Relaxed surfaces of CaGaC3 (R-3m)

Miller indices refer to the conventional cell with roughly a = 4.3 Å, c = 25.7 Å. A slab's termination, or an adsorbate's site, needn't be the most stable one. Unless it was free, the lattice is the bulk crystal's, which may come from another functional.

A (0001) slab (12 C, 4 Ca and 4 Ga atoms), relaxed in r2SCAN with the first 9 atoms held:
20
Lattice="4.3117 0 0 -2.1559 3.7341 0 0 0 29.9662" pbc="T T F"
Ga 0 0 11.811
Ga 0 2.489 11.837
Ca 2.156 1.245 13.828
C 1.437 0 16.138
C 2.875 0 16.138
C -0.719 1.244 16.138
C 0.719 1.244 16.138
C -1.438 2.489 16.138
C 1.438 2.489 16.138
C 1.438 0.001 7.475
C 2.874 0.001 7.475
C 0.72 1.245 7.475
C 3.592 1.245 7.475
C 1.438 2.488 7.475
C 2.874 2.488 7.475
Ca 2.156 1.245 9.842
Ca 0 0 18.435
Ga 0 2.489 20.431
Ga 2.156 1.245 20.551
Ca 0 0 22.435
